Relaxed structures from a DFT study of these cases:
- the etch step (*Si)SiF3 + F2(g) → *SiF + SiF4(g) (F2 breaking the last Si-Si back bond) on Si(111), with one H on each top Si atom
- the etch step F2(g) → F (on a further H) + F (on a further Si), with the surface's Si-H parted, which frees HF (the first reaction of F2 near the Si-Si back bond of (*Si)SiF3) on Si(111), with one H on each top Si atom

They can include metastable forms and reference structures, such as a clean host or a free molecule. Learned potentials proposed many of the starting structures, and made any amorphous part.

A slab (F5H17Si55), relaxed in r2SCAN+rVV10 with the first 27 atoms held:
77
Lattice="11.531 0 0 -5.7655 9.9861 0 0 0 27.5" pbc="T T F"
H 1.922 1.11 6
H 5.765 1.11 6
H 9.609 1.11 6
H 0 4.438 6
H 3.844 4.438 6
H 7.687 4.438 6
H -1.922 7.767 6
H 1.922 7.767 6
H 5.766 7.767 6
Si 1.922 1.11 7.496
Si 5.765 1.11 7.496
Si 9.609 1.11 7.496
Si 0 4.438 7.496
Si 3.844 4.438 7.496
Si 7.687 4.438 7.496
Si -1.922 7.767 7.496
Si 1.922 7.767 7.496
Si 5.766 7.767 7.496
Si 0 0 8.28
Si 3.844 0 8.28
Si 7.687 0 8.28
Si -1.922 3.329 8.28
Si 1.922 3.329 8.28
Si 5.766 3.329 8.28
Si -3.844 6.657 8.28
Si 0 6.657 8.28
Si 3.844 6.657 8.28
Si 0 0 10.63
Si 7.688 0 10.63
Si -1.921 3.327 10.63
Si 1.921 3.327 10.63
Si 5.767 3.327 10.63
Si -3.841 6.659 10.628
Si -0.003 6.658 10.627
Si 3.843 6.659 10.63
Si -1.921 9.983 10.628
Si 0 2.218 11.421
Si 3.844 2.215 11.412
Si 7.689 2.218 11.42
Si -1.922 5.546 11.415
Si 1.919 5.548 11.411
Si 5.769 5.549 11.41
Si -3.843 8.877 11.417
Si 0.002 8.875 11.416
Si 3.844 8.876 11.42
Si 0 2.218 13.774
Si 3.847 2.201 13.764
Si 7.689 2.217 13.772
Si -1.923 5.548 13.765
Si 1.907 5.553 13.761
Si 5.781 5.558 13.76
Si -3.84 8.878 13.768
Si 0.001 8.873 13.767
Si 3.845 8.876 13.773
Si 1.921 1.108 14.541
Si 5.772 1.103 14.538
Si 9.61 1.108 14.537
Si -0.006 4.436 14.538
Si 3.846 4.438 14.475
Si 7.691 4.435 14.536
Si -1.92 7.765 14.532
Si 1.924 7.767 14.537
Si 5.769 7.772 14.537
H 1.929 1.105 16.036
H 5.767 1.099 16.031
H 9.607 1.107 16.031
H -0.007 4.447 16.031
H 7.687 4.446 16.029
H -1.919 7.762 16.026
H 1.916 7.76 16.031
H 5.776 7.762 16.03
Si 3.84 4.444 16.79
F 5.011 3.574 17.4
F 2.488 3.855 17.372
F 3.992 5.899 17.391
F 2.175 2.046 19.161
F 2 1.083 20.163

A slab (F5H17Si55), relaxed in r2SCAN+rVV10 with the first 27 atoms held:
77
Lattice="11.531 0 0 -5.7655 9.9861 0 0 0 27.5" pbc="T T F"
H 1.922 1.11 6
H 5.765 1.11 6
H 9.609 1.11 6
H 0 4.438 6
H 3.844 4.438 6
H 7.687 4.438 6
H -1.922 7.767 6
H 1.922 7.767 6
H 5.766 7.767 6
Si 1.922 1.11 7.496
Si 5.765 1.11 7.496
Si 9.609 1.11 7.496
Si 0 4.438 7.496
Si 3.844 4.438 7.496
Si 7.687 4.438 7.496
Si -1.922 7.767 7.496
Si 1.922 7.767 7.496
Si 5.766 7.767 7.496
Si 0 0 8.28
Si 3.844 0 8.28
Si 7.687 0 8.28
Si -1.922 3.329 8.28
Si 1.922 3.329 8.28
Si 5.766 3.329 8.28
Si -3.844 6.657 8.28
Si 0 6.657 8.28
Si 3.844 6.657 8.28
Si 0 0 10.63
Si 7.688 0 10.63
Si -1.921 3.328 10.63
Si 1.921 3.328 10.63
Si 5.767 3.328 10.63
Si -3.841 6.659 10.628
Si -0.002 6.658 10.628
Si 3.844 6.659 10.63
Si -1.921 9.984 10.628
Si 0 2.218 11.421
Si 3.845 2.216 11.412
Si 7.689 2.218 11.421
Si -1.921 5.547 11.415
Si 1.92 5.549 11.412
Si 5.769 5.549 11.412
Si -3.843 8.877 11.415
Si 0.001 8.876 11.415
Si 3.845 8.877 11.42
Si 0.001 2.218 13.773
Si 3.845 2.203 13.763
Si 7.689 2.218 13.774
Si -1.921 5.548 13.765
Si 1.909 5.555 13.763
Si 5.78 5.555 13.763
Si -3.842 8.876 13.765
Si 0 8.876 13.765
Si 3.845 8.876 13.773
Si 1.92 1.105 14.537
Si 5.77 1.105 14.537
Si 9.611 1.108 14.538
Si -0.003 4.436 14.537
Si 3.845 4.438 14.482
Si 7.694 4.436 14.537
Si -1.92 7.766 14.53
Si 1.922 7.771 14.537
Si 5.769 7.77 14.537
H 1.929 1.1 16.031
H 5.762 1.099 16.031
H 9.612 1.108 16.032
H -0.003 4.446 16.031
H 7.695 4.447 16.031
H -1.92 7.766 16.025
H 1.913 7.766 16.031
H 5.778 7.766 16.03
Si 3.852 4.437 16.799
F 2.58 3.712 17.397
F 5.122 3.695 17.382
F 3.865 5.906 17.388
F 3.885 4.575 19.947
F 3.915 3.214 20.265

A slab (F5H17Si55), relaxed in r2SCAN+rVV10 with the first 27 atoms held:
77
Lattice="11.531 0 0 -5.7655 9.9861 0 0 0 27.5" pbc="T T F"
H 1.922 1.11 6
H 5.765 1.11 6
H 9.609 1.11 6
H 0 4.438 6
H 3.844 4.438 6
H 7.687 4.438 6
H -1.922 7.767 6
H 1.922 7.767 6
H 5.766 7.767 6
Si 1.922 1.11 7.496
Si 5.765 1.11 7.496
Si 9.609 1.11 7.496
Si 0 4.438 7.496
Si 3.844 4.438 7.496
Si 7.687 4.438 7.496
Si -1.922 7.767 7.496
Si 1.922 7.767 7.496
Si 5.766 7.767 7.496
Si 0 0 8.28
Si 3.844 0 8.28
Si 7.687 0 8.28
Si -1.922 3.329 8.28
Si 1.922 3.329 8.28
Si 5.766 3.329 8.28
Si -3.844 6.657 8.28
Si 0 6.657 8.28
Si 3.844 6.657 8.28
Si 0 0 10.63
Si 7.688 0 10.63
Si -1.922 3.328 10.63
Si 1.921 3.328 10.63
Si 5.767 3.327 10.63
Si -3.841 6.658 10.628
Si -0.002 6.658 10.628
Si 3.844 6.659 10.63
Si -1.922 9.983 10.628
Si 0 2.218 11.421
Si 3.844 2.216 11.412
Si 7.689 2.218 11.421
Si -1.921 5.547 11.415
Si 1.92 5.549 11.412
Si 5.769 5.549 11.412
Si -3.843 8.876 11.415
Si 0.001 8.876 11.415
Si 3.844 8.877 11.421
Si 0.001 2.218 13.773
Si 3.845 2.202 13.763
Si 7.689 2.218 13.774
Si -1.921 5.548 13.765
Si 1.908 5.555 13.763
Si 5.781 5.555 13.763
Si -3.842 8.875 13.765
Si 0 8.875 13.766
Si 3.845 8.876 13.773
Si 1.92 1.105 14.537
Si 5.77 1.105 14.538
Si 9.611 1.108 14.538
Si -0.004 4.436 14.537
Si 3.845 4.437 14.482
Si 7.694 4.436 14.537
Si -1.92 7.766 14.531
Si 1.922 7.77 14.537
Si 5.768 7.77 14.537
H 1.929 1.099 16.031
H 5.762 1.1 16.031
H 9.611 1.108 16.032
H -0.004 4.446 16.031
H 7.694 4.446 16.031
H -1.92 7.766 16.025
H 1.913 7.766 16.031
H 5.778 7.766 16.031
Si 3.846 4.435 16.798
F 2.573 3.709 17.392
F 5.114 3.699 17.39
F 3.853 5.906 17.387
F 3.859 4.903 19.881
F 3.853 3.818 20.764
